Relaxed point defects in Co8Ga (I4/mmm)

Each is one defect in a periodic cell, named by the atoms that it adds and removes. Nearby atoms may have rearranged, and its site needn't be the most stable one. Unless it was free, the lattice is the bulk crystal's, which may come from another functional.

Au in place of one Co atom (AuCo63Ga8, net moment 110.3 μB), relaxed in r2SCAN:
72
Lattice="7.5103 0 -7.0856 0 -7.5103 -7.0856 -7.5103 0 -7.0856" pbc="T T T"
Co -0.009 -4.97 -17.708
Co -3.718 -6.342 -15.986
Co 3.752 -6.295 -15.954
Co 1.302 -6.208 -15.952
Co 1.215 -3.758 -15.954
Co -1.274 -6.223 -15.946
Co -1.192 -3.755 -15.941
Ga 0.005 -7.505 -14.171
Co 2.552 -7.481 -14.171
Co 4.96 -7.506 -14.171
Co -2.373 -5.063 -14.171
Co 0.029 -4.959 -14.171
Co 2.469 -5.042 -14.171
Co 5.03 -5.048 -14.171
Co 0.005 -2.551 -14.171
Co 2.462 -2.48 -14.171
Co -3.718 -6.342 -12.357
Co 3.752 -6.295 -12.388
Co -1.274 -6.223 -12.397
Co 1.302 -6.208 -12.391
Co 6.209 -6.221 -12.392
Co -1.192 -3.755 -12.401
Co 1.215 -3.758 -12.388
Ga 3.75 -3.76 -12.386
Ga -3.71 -3.71 -12.353
Co -1.293 -1.293 -12.411
Co 1.29 -1.301 -12.392
Co -6.27 -6.27 -12.346
Co -5.051 -5.051 -10.647
Co 2.46 -5.051 -10.61
Co -2.458 -5.05 -10.634
Co -0.009 -4.97 -10.634
Co 5.052 -5.05 -10.623
Co -5.05 -2.458 -10.634
Co -0.006 -2.548 -10.635
Co 2.46 -2.458 -10.623
Co -2.45 -2.45 -10.622
Co 5.06 -2.45 -10.635
Co -2.548 -0.006 -10.635
Ga -0.02 -0.02 -10.613
Co 2.54 -0.009 -10.623
Co 1.241 -6.27 -8.91
Co -1.301 -6.221 -8.865
Ga -3.76 -3.76 -8.871
Co -1.224 -3.755 -8.867
Co 1.168 -3.718 -8.9
Ga 3.8 -3.71 -8.904
Co -6.221 -1.301 -8.865
Co 1.287 -1.274 -8.86
Co -3.755 -1.224 -8.867
Co 3.755 -1.192 -8.856
Co -1.297 -1.297 -8.844
Co 6.217 -1.293 -8.846
Co -0.058 -4.961 -7.086
Au 2.516 -4.994 -7.086
Co -2.472 -2.472 -7.086
Co -0.01 -2.55 -7.086
Co 5.047 -2.463 -7.086
Co 2.447 -2.373 -7.086
Co -4.961 -0.058 -7.086
Co -2.55 -0.01 -7.086
Ga 7.507 -0.004 -7.086
Co -1.224 -3.755 -5.304
Co 1.168 -3.718 -5.271
Co -1.297 -1.297 -5.327
Co 1.287 -1.274 -5.311
Co -3.755 -1.224 -5.304
Co 3.755 -1.192 -5.315
Ga -0.02 -0.02 -3.558
Co -0.006 -2.548 -3.536
Co -2.548 -0.006 -3.536
Co 2.54 -0.009 -3.548

Au in place of one Ga atom (AuCo64Ga7, net moment 112.5 μB), relaxed in r2SCAN:
72
Lattice="7.5103 0 -7.0856 0 -7.5103 -7.0856 -7.5103 0 -7.0856" pbc="T T T"
Co 0 -4.96 -17.718
Co -1.287 -6.223 -15.955
Co 1.287 -6.223 -15.955
Co -3.744 -6.301 -15.942
Co 3.744 -6.301 -15.942
Co -1.209 -3.766 -15.942
Co 1.209 -3.766 -15.942
Co -2.459 -5.052 -14.171
Co 2.459 -5.052 -14.171
Co 0 -4.987 -14.171
Co 0 -2.588 -14.171
Co -3.744 -6.301 -12.4
Co 3.744 -6.301 -12.4
Co -6.189 -6.189 -12.387
Co -1.287 -6.223 -12.387
Co 1.287 -6.223 -12.387
Co 6.189 -6.189 -12.387
Ga -3.755 -3.755 -12.409
Co -1.209 -3.766 -12.4
Co 1.209 -3.766 -12.4
Ga 3.755 -3.755 -12.409
Co -1.321 -1.321 -12.387
Co 1.321 -1.321 -12.387
Ga 0 0 -10.652
Co -5.039 -5.039 -10.621
Co -2.472 -5.039 -10.636
Co 0 -4.96 -10.625
Co 2.472 -5.039 -10.636
Co 5.039 -5.039 -10.621
Co 0 -2.55 -10.632
Co -5.039 -2.472 -10.636
Co -2.472 -2.472 -10.621
Co 2.472 -2.472 -10.621
Co 5.039 -2.472 -10.636
Co -2.55 0 -10.632
Co 2.55 0 -10.632
Co -1.321 -6.189 -8.87
Co 1.321 -6.189 -8.87
Co -1.209 -3.744 -8.857
Co 1.209 -3.744 -8.857
Co -6.189 -1.321 -8.87
Co -1.287 -1.287 -8.87
Co 1.287 -1.287 -8.87
Co 6.189 -1.321 -8.87
Co -3.744 -1.209 -8.857
Co 3.744 -1.209 -8.857
Ga -3.755 -3.755 -8.848
Ga 3.755 -3.755 -8.848
Co -2.461 -5.049 -7.086
Co 2.461 -5.049 -7.086
Co 0 -4.922 -7.086
Co -5.049 -2.461 -7.086
Co -2.459 -2.459 -7.086
Co 0 -2.523 -7.086
Co 2.459 -2.459 -7.086
Co 5.049 -2.461 -7.086
Co -4.922 0 -7.086
Co -2.523 0 -7.086
Ga 0 0 -7.086
Co 2.523 0 -7.086
Co 4.922 0 -7.086
Co -1.209 -3.744 -5.314
Co 1.209 -3.744 -5.314
Co -1.287 -1.287 -5.302
Co 1.287 -1.287 -5.302
Co -3.744 -1.209 -5.314
Co 3.744 -1.209 -5.314
Co 0 -2.55 -3.539
Co -2.55 0 -3.539
Ga 0 0 -3.519
Co 2.55 0 -3.539
Au 0 0 0
